Relaxed crystal structures

K4AgF5 (Immm), relaxed in HSE06:
{"group": "Immm", "cell": {"a": 3.74, "b": 5.32, "c": 18.597}, "sites": [["K", "4i", 0, 0, 0.1965], ["K", "4i", 0, 0, 0.4029], ["Ag", "2a", 0, 0, 0], ["F", "2d", 0.5, 0, 0.5], ["F", "4j", 0.5, 0, 0.0914], ["F", "4j", 0.5, 0, 0.2982]]}

AgMgF3 (Pm-3m), relaxed in HSE06:
{"group": "Pm-3m", "cell": {"a": 3.946}, "sites": [["Ag", "1a", 0, 0, 0], ["Mg", "1b", 0.5, 0.5, 0.5], ["F", "3c", 0, 0.5, 0.5]]}

AgZnF3 (Pm-3m), relaxed in HSE06:
{"group": "Pm-3m", "cell": {"a": 4.028}, "sites": [["Ag", "1a", 0, 0, 0], ["Zn", "1b", 0.5, 0.5, 0.5], ["F", "3c", 0, 0.5, 0.5]]}

PbLuAgF6 (P-6), relaxed in HSE06:
{"group": "P-6", "cell": {"a": 6.307, "c": 3.612}, "sites": [["Ag", "1a", 0, 0, 0], ["Pb", "1c", "1/3", "2/3", 0], ["Lu", "1f", "2/3", "1/3", 0.5], ["F", "3j", 0.4205, 0.111, 0], ["F", "3k", 0.0422, 0.6686, 0.5]]}

LuAgHgF6 (P-6), relaxed in HSE06:
{"group": "P-6", "cell": {"a": 6.214, "c": 3.471}, "sites": [["Ag", "1a", 0, 0, 0], ["Lu", "1d", "1/3", "2/3", 0.5], ["Hg", "1e", "2/3", "1/3", 0], ["F", "3j", 0.1073, 0.4182, 0], ["F", "3k", 0.3893, 0.3264, 0.5]]}

LuAgF4 (P21/m), relaxed in HSE06:
{"group": "P2_1/m", "cell": {"a": 5.908, "b": 3.514, "c": 7.584, "beta": 95.53}, "sites": [["Lu", "2e", 0.2623, 0.75, 0.117], ["Ag", "2e", 0.7438, 0.75, 0.4113], ["F", "2e", 0.3572, 0.25, 0.9313], ["F", "2e", 0.0091, 0.25, 0.1178], ["F", "2e", 0.4369, 0.25, 0.2679], ["F", "2e", 0.1459, 0.75, 0.3783]]}

Lu2AgF7 (C2/m), relaxed in HSE06:
{"group": "C2/m", "cell": {"a": 12.675, "b": 3.49, "c": 5.912, "beta": 106.7}, "sites": [["Lu", "4i", 0.1749, 0, 0.2019], ["Ag", "2c", 0, 0, 0.5], ["F", "2a", 0, 0, 0], ["F", "4i", 0.7922, 0, 0.3869], ["F", "4i", 0.6736, 0, 0.9486], ["F", "4i", 0.5904, 0, 0.3192]]}

AgAuF4 (I4/mcm), relaxed in HSE06:
{"group": "I4/mcm", "cell": {"a": 5.901, "c": 10.912}, "sites": [["Ag", "4a", 0, 0, 0.25], ["Au", "4d", 0, 0.5, 0], ["F", "16l", 0.1645, 0.6645, 0.1238]]}

PbLuAgF6 (Imm2), relaxed in HSE06:
{"group": "Imm2", "cell": {"a": 3.95, "b": 5.822, "c": 11.979}, "sites": [["Lu", "2a", 0, 0, 0], ["Pb", "2a", 0, 0, 0.3264], ["Ag", "2a", 0, 0, 0.6615], ["F", "4d", 0, 0.2248, 0.148], ["F", "4d", 0, 0.2904, 0.4955], ["F", "4d", 0, 0.2341, 0.8504]]}

PbLuAgF6 (P312), relaxed in HSE06:
{"group": "P312", "cell": {"a": 6.001, "c": 5.215}, "sites": [["Ag", "1a", 0, 0, 0], ["Pb", "1d", "1/3", "2/3", 0.5], ["Lu", "1e", "2/3", "1/3", 0], ["F", "6l", 0.3767, 0.0277, 0.7716]]}
